Computed properties of ScZrAu6 (P4/mmm)

ScZrAu6 was derived from ScZrRh6 (P4/mmm; itself a constructed crystal) by replacing Rh by Au.

How was it computed?
The DFT code relaxed the cell in r2SCAN, with the DFT code's soft PAW datasets, plane waves to 500 eV, Gaussian smearing of 0.1 eV. That geometry also served for the hybrid HSE06. A copy was also relaxed with PBEsol and the machine-learned potential PET-OMat-S.

Computing times, on virtual CPUs of a shared AMD EPYC server
Method | k-points | One run
r2SCAN | 7×7×10 | 90 s on 1 CPU
PBEsol | 7×7×10 | 56 s on 1 CPU
r2SCAN+SOC | 7×7×10 | 90 s on 2 CPUs
HSE06 | 6×6×8 | 64 s on 8 CPUs
HSE12 | 6×6×8 | 54 s on 8 CPUs
PET-OMat-S | n/a | under 1 s on 1 CPU
One run is the wall time to compute the 8-atom cell from scratch, at fixed geometry with those k-points, plus any analysis of its bands, orbitals and charges, which differs between methods.

A machine-learned potential finds that this structure, once disturbed, distorts and gains at least 70 meV per atom. HSE06 tends to make a metal's bands too wide and its moments too large, so a GGA is often nearer to measurement. The density of states is a broadened average over interpolated bands, and can be 20% or more from the value at the Fermi level itself.

Where are the atoms?
The crystal is tetragonal (P4/mmm). Its primitive cell in extended XYZ format, in Å:
8
Lattice="5.9906 0 0 0 5.9906 0 0 0 4.1388" pbc="T T T"
Sc 0 0 0
Zr 2.995 2.995 0
Au 0 2.995 0
Au 2.995 0 0
Au 1.498 1.498 2.069
Au 4.493 4.493 2.069
Au 4.493 1.498 2.069
Au 1.498 4.493 2.069

What does the calculation predict?
Formation energy (eV/atom): r2SCAN gives −0.376, PBEsol gives −0.374, PET-OMat-S gives −0.367
Volume per atom (Å³): r2SCAN gives 18.57, PBEsol gives 18.04, PET-OMat-S gives 18.87
Bulk modulus (GPa): PBEsol gives 147, PET-OMat-S gives 110
Density of states at E_F (states/eV per atom): r2SCAN gives 0.79, HSE06 gives 0.61, PBEsol gives 0.87
Highest phonon at Γ (cm⁻¹): PBEsol gives 180, PET-OMat-S gives 158

It has no band gap in r2SCAN. It has none in HSE06 or HSE12 either.

What is known of its stability?
At 0 K, PBEsol finds a vibration that is very soft or unstable.